Relaxed point defects in Ir3InTe2S3 (P212121)

Each is one defect in a periodic cell, named by the atoms that it adds and removes. Nearby atoms may have rearranged, and its site needn't be the most stable one. Unless it was free, the lattice is the bulk crystal's, which may come from another functional.

One Te vacancy (In8Ir24S24Te15), relaxed in r2SCAN+rVV10:
71
Lattice="6.0413 -6.0523 0 0 -12.1045 0 12.0825 -12.1045 -18.2798" pbc="T T T"
Ir 12.255 -24.158 -18.124
Ir 12.264 -18.11 -18.148
Te 15.911 -18.955 -17.561
S 17.452 -27.99 -17.513
Te 15.913 -24.979 -17.528
S 17.441 -21.932 -17.548
In 14.403 -22.041 -16.047
In 14.389 -15.994 -16.006
S 12.89 -19.039 -15.88
S 12.887 -12.985 -15.869
Ir 12.004 -21.178 -15.294
Ir 12 -15.12 -15.291
Ir 15.067 -24.465 -15.174
Ir 15.066 -18.418 -15.189
Te 11.355 -17.518 -14.516
Te 11.354 -11.469 -14.514
S 9.741 -20.616 -14.396
S 9.74 -14.565 -14.411
S 14.395 -23.634 -13.038
S 14.396 -17.577 -13.042
Te 12.781 -20.537 -12.922
Te 12.777 -14.483 -12.915
Ir 9.069 -15.372 -12.268
Ir 9.068 -9.314 -12.251
Ir 12.134 -24.191 -12.132
Ir 12.136 -18.139 -12.135
S 11.251 -22.049 -11.559
S 11.253 -15.999 -11.56
In 9.737 -18.993 -11.411
In 9.736 -12.946 -11.424
Te 8.229 -15.894 -9.916
S 6.691 -12.814 -9.895
Te 8.232 -9.81 -9.886
S 6.702 -6.77 -9.883
Ir 11.899 -21.099 -9.284
Ir 11.884 -15.025 -9.265
Ir 8.883 -18.214 -8.985
Ir 8.872 -12.154 -8.999
S 9.724 -20.429 -8.385
Te 11.262 -17.367 -8.366
S 9.66 -14.319 -8.436
Te 11.278 -11.326 -8.373
In 6.81 -14.296 -6.885
In 6.711 -8.228 -6.823
S 8.34 -17.236 -6.66
S 8.277 -11.249 -6.73
Ir 9.338 -15.082 -6.345
Ir 9.135 -21.205 -6.163
Ir 6.118 -17.867 -5.998
Ir 6.114 -11.894 -6.011
Te 3.759 -12.78 -5.331
Te 3.808 -6.7 -5.345
S 5.419 -15.655 -5.234
S 5.25 -9.711 -5.143
S 6.814 -18.58 -3.851
S 6.792 -12.753 -3.898
Te 8.336 -9.741 -3.793
Ir 5.908 -14.815 -3.097
Ir 6.01 -8.853 -3.098
Ir 2.951 -6.053 -2.993
Ir 2.954 -12.392 -2.914
S 3.735 -8.336 -2.516
S 3.907 -14.339 -2.326
In 5.321 -11.288 -2.282
In 5.332 -17.3 -2.242
S 2.338 -11.422 -0.793
Te 0.829 -8.342 -0.767
S 2.368 -5.336 -0.784
Te 0.813 -2.274 -0.752
Ir 3.202 -9.18 -0.192
Ir 3.204 -15.225 -0.137
